Relaxed structures: F-43m BAs(110) on Amm2 BaTiO3(010)

4 cells of BAs(110) on 3 of BaTiO3(010), with [1-10] along [10-1]; the film is strained by +3.0% and +1.8% in the plane and −0.5% along its normal. The learned potential PET-MAD placed the film on the substrate, for up to three pairs of terminations. DFT then relaxed up to 6 Å on each side of the interface, with the rest of the substrate held and the rest of the film rigid, and the same atoms of each slab alone.

The interface (56 As, 56 B, 21 Ba, 63 O and 21 Ti atoms), relaxed in r2SCAN+rVV10:
217
Lattice="3.9716 5.6833 0 -7.9432 5.6833 0 0 0 56" pbc="T T F"
O -5.959 7.101 6.566
O -1.988 7.101 6.566
O 1.984 7.101 6.566
Ba 0.003 0.006 7.626
Ba -3.968 5.689 7.626
Ba 0.003 5.689 7.626
O -3.977 3.015 7.723
O -0.005 3.015 7.723
O -3.977 8.698 7.723
Ti -1.976 2.628 7.809
Ti -5.948 8.311 7.809
Ti -1.976 8.311 7.809
O -5.961 4.432 9.11
O -1.989 4.432 9.11
O 1.982 4.432 9.11
O -1.985 1.513 9.229
O -5.957 7.196 9.229
O -1.985 7.196 9.229
O -0.003 0.065 10.559
Ba -3.969 2.854 10.609
Ba 0.003 2.854 10.609
Ti -5.951 5.599 10.555
Ti -1.98 5.599 10.555
Ti 1.992 5.599 10.555
O -3.975 5.748 10.559
O -0.003 5.748 10.559
Ba -3.969 8.537 10.609
O -1.986 1.513 12.019
O -5.957 4.354 11.973
O -1.986 4.354 11.973
O 1.986 4.354 11.973
O -5.957 7.196 12.019
O -1.986 7.196 12.019
Ba 0 0.007 13.413
Ti -1.986 2.783 13.413
O -3.972 2.919 13.413
O 0 2.919 13.413
Ba -3.972 5.691 13.413
Ba 0 5.691 13.413
Ti -5.957 8.466 13.413
Ti -1.986 8.466 13.413
O -3.972 8.603 13.413
O -1.986 1.513 14.807
O -5.957 7.196 14.807
O -1.986 7.196 14.807
O -5.957 4.354 14.853
O -1.986 4.354 14.853
O 1.986 4.354 14.853
O 0 0.078 16.247
Ba -3.972 2.849 16.247
Ba 0 2.849 16.247
Ti -5.957 5.625 16.247
Ti -1.986 5.625 16.247
Ti 1.986 5.625 16.247
O -3.972 5.761 16.247
O 0 5.761 16.247
Ba -3.972 8.532 16.247
O -5.957 4.354 17.641
O -1.986 4.354 17.641
O 1.986 4.354 17.641
O -1.986 1.513 17.687
O -5.957 7.196 17.687
O -1.986 7.196 17.687
Ba 0 0.007 19.081
Ti -1.986 2.783 19.081
O -3.972 2.919 19.081
O 0 2.919 19.081
Ba -3.972 5.691 19.081
Ba 0 5.691 19.081
Ti -5.957 8.466 19.081
Ti -1.986 8.466 19.081
O -3.972 8.603 19.081
O -1.984 1.476 20.471
O 1.99 4.356 20.522
O -5.953 7.187 20.515
O -1.985 7.198 20.484
O -1.989 4.327 20.555
O -5.951 4.359 20.576
Ti 1.96 5.732 21.837
O 0.013 0.076 21.934
Ba -3.992 2.883 21.927
Ba -0.003 2.884 21.879
Ti -1.995 5.62 21.937
Ti -5.964 5.673 21.937
O 0.011 5.75 21.918
Ba -3.963 8.553 21.874
O -3.963 5.752 21.959
O -2.015 1.513 23.243
O 2.005 4.356 23.314
O -5.961 4.345 23.438
O -1.971 4.442 23.383
O -5.928 7.123 23.436
O -1.971 7.184 23.366
O 0.049 2.912 24.59
Ti 1.971 3.006 24.559
O -3.972 8.582 24.646
Ba -0.026 0.094 24.72
Ti -1.957 2.735 24.704
Ti -2.044 8.44 24.663
O -4.001 2.962 24.788
Ba -3.986 5.695 24.826
Ba 0.062 5.736 24.871
O -1.807 1.518 25.911
O 1.914 4.145 26.122
O -2.139 7.197 26.169
B 2.375 3.783 27.402
As -1.736 4.486 27.405
B -1.756 6.708 27.432
As -5.654 7.307 27.427
As -3.499 10.128 27.508
As 0.255 7.364 27.681
B 0.53 0.767 27.944
B -3.499 3.642 27.924
B -0.674 3.795 29.141
As 1.319 4.492 29.121
As -0.731 1.682 29.195
As -4.712 4.524 29.241
B -4.686 6.617 29.193
B 1.304 6.583 29.243
As -2.712 7.345 29.182
B -2.67 9.441 29.261
B 0.302 0.936 30.889
B -3.644 3.766 30.894
B 2.269 3.777 30.852
As -1.676 4.496 30.852
B -1.693 6.613 30.859
As -5.672 7.345 30.87
As 0.293 7.331 30.893
As -3.694 10.179 30.89
As -0.705 1.652 32.555
B -0.697 3.775 32.555
As -4.676 4.493 32.555
As 1.281 4.493 32.555
B -4.668 6.617 32.555
B 1.289 6.617 32.555
As -2.69 7.335 32.555
B -2.682 9.458 32.555
B 0.296 0.933 34.237
B -3.675 3.775 34.237
B 2.282 3.775 34.237
As -1.697 4.493 34.236
B -1.69 6.617 34.237
As -5.669 7.335 34.236
As 0.288 7.335 34.236
As -3.683 10.177 34.236
As -0.705 1.652 35.918
B -0.697 3.775 35.919
As -4.676 4.493 35.918
As 1.281 4.493 35.918
B -4.668 6.617 35.919
B 1.289 6.617 35.919
As -2.69 7.335 35.918
B -2.682 9.458 35.919
B 0.296 0.933 37.6
B -3.675 3.775 37.6
B 2.282 3.775 37.6
As -1.697 4.493 37.6
B -1.69 6.617 37.6
As -5.669 7.335 37.6
As 0.288 7.335 37.6
As -3.683 10.177 37.6
As -0.705 1.652 39.281
B -0.697 3.775 39.282
As -4.676 4.493 39.281
As 1.281 4.493 39.281
B -4.668 6.617 39.282
B 1.289 6.617 39.282
As -2.69 7.335 39.281
B -2.682 9.458 39.282
B 0.296 0.933 40.964
B -3.675 3.775 40.964
B 2.282 3.775 40.964
As -1.697 4.493 40.963
B -1.69 6.617 40.964
As -5.669 7.335 40.963
As 0.288 7.335 40.963
As -3.683 10.177 40.963
As -0.705 1.652 42.645
B -0.697 3.775 42.645
As -4.676 4.493 42.645
As 1.281 4.493 42.645
B -4.668 6.617 42.645
B 1.289 6.617 42.645
As -2.69 7.335 42.645
B -2.682 9.458 42.645
B 0.296 0.933 44.327
B -3.675 3.775 44.327
B 2.282 3.775 44.327
As -1.697 4.493 44.326
B -1.69 6.617 44.327
As -5.669 7.335 44.326
As 0.288 7.335 44.326
As -3.683 10.177 44.326
As -0.698 1.644 46.003
B -0.691 3.768 45.996
As -4.67 4.486 46.003
As 1.288 4.486 46.003
B -4.663 6.61 45.996
B 1.295 6.61 45.996
As -2.684 7.327 46.003
B -2.677 9.451 45.996
B 0.294 0.929 47.692
B -3.678 3.771 47.692
B 2.279 3.771 47.692
As -1.732 4.514 47.692
B -1.692 6.613 47.692
As -5.704 7.356 47.692
As 0.254 7.356 47.692
As -3.718 10.198 47.692
B -0.482 3.626 48.966
B -4.454 6.468 48.966
B 1.504 6.468 48.966
B -2.468 9.309 48.966
As -0.667 1.632 49.467
As -4.638 4.474 49.467
As 1.319 4.474 49.467
As -2.653 7.315 49.467

The strained slab of F-43m BAs(110) alone (56 As and 56 B atoms), relaxed in r2SCAN+rVV10:
112
Lattice="3.9716 5.6833 0 -7.9432 5.6833 0 0 0 35.84" pbc="T T F"
As -1.635 4.484 6.877
As -5.606 7.325 6.877
As 0.351 7.325 6.876
As -3.621 10.167 6.876
B 0.533 0.794 7.397
B -3.437 3.635 7.4
B 2.52 3.635 7.399
B -1.452 6.477 7.398
As -0.723 1.69 8.669
B -0.687 3.789 8.668
As -4.694 4.532 8.67
As 1.263 4.532 8.669
B -4.659 6.631 8.669
B 1.299 6.631 8.669
As -2.709 7.373 8.67
B -2.673 9.472 8.668
As -1.683 4.504 10.347
As -5.655 7.346 10.348
As 0.303 7.346 10.347
As -3.669 10.187 10.347
B 0.314 0.94 10.36
B -3.657 3.782 10.361
B 2.3 3.782 10.36
B -1.671 6.623 10.361
As -0.694 1.663 12.033
B -0.686 3.787 12.034
As -4.666 4.505 12.033
As 1.291 4.505 12.033
B -4.658 6.628 12.034
B 1.299 6.628 12.034
As -2.68 7.347 12.033
B -2.672 9.47 12.034
B 0.306 0.945 13.716
B -3.665 3.787 13.716
B 2.292 3.787 13.716
As -1.687 4.505 13.715
B -1.679 6.628 13.716
As -5.659 7.347 13.715
As 0.299 7.347 13.715
As -3.673 10.188 13.715
As -0.694 1.663 15.397
B -0.686 3.787 15.397
As -4.666 4.505 15.397
As 1.291 4.505 15.397
B -4.658 6.628 15.397
B 1.299 6.628 15.397
As -2.68 7.347 15.397
B -2.672 9.47 15.397
B 0.306 0.945 17.079
B -3.665 3.787 17.079
B 2.292 3.787 17.079
As -1.687 4.505 17.078
B -1.679 6.628 17.079
As -5.659 7.347 17.078
As 0.299 7.347 17.078
As -3.673 10.188 17.078
As -0.694 1.663 18.76
B -0.686 3.787 18.761
As -4.666 4.505 18.76
As 1.291 4.505 18.76
B -4.658 6.628 18.761
B 1.299 6.628 18.761
As -2.68 7.347 18.76
B -2.672 9.47 18.761
B 0.306 0.945 20.442
B -3.665 3.787 20.442
B 2.292 3.787 20.442
As -1.687 4.505 20.442
B -1.679 6.628 20.442
As -5.659 7.347 20.442
As 0.299 7.347 20.442
As -3.673 10.188 20.442
As -0.694 1.663 22.123
B -0.686 3.787 22.124
As -4.666 4.505 22.123
As 1.291 4.505 22.123
B -4.658 6.628 22.124
B 1.299 6.628 22.124
As -2.68 7.347 22.123
B -2.672 9.47 22.124
B 0.306 0.945 23.806
B -3.665 3.787 23.806
B 2.292 3.787 23.806
As -1.687 4.505 23.805
B -1.679 6.628 23.806
As -5.659 7.347 23.805
As 0.299 7.347 23.805
As -3.673 10.188 23.805
As -0.688 1.656 25.482
B -0.681 3.78 25.475
As -4.66 4.497 25.482
As 1.298 4.497 25.482
B -4.652 6.621 25.475
B 1.305 6.621 25.475
As -2.674 7.339 25.482
B -2.667 9.463 25.475
B 0.304 0.941 27.171
B -3.668 3.783 27.171
B 2.29 3.783 27.171
As -1.722 4.526 27.171
B -1.682 6.624 27.171
As -5.693 7.368 27.171
As 0.264 7.368 27.171
As -3.708 10.209 27.171
B -0.472 3.638 28.445
B -4.443 6.479 28.445
B 1.514 6.479 28.445
B -2.457 9.321 28.445
As -0.657 1.644 28.946
As -4.628 4.485 28.946
As 1.329 4.485 28.946
As -2.642 7.327 28.946
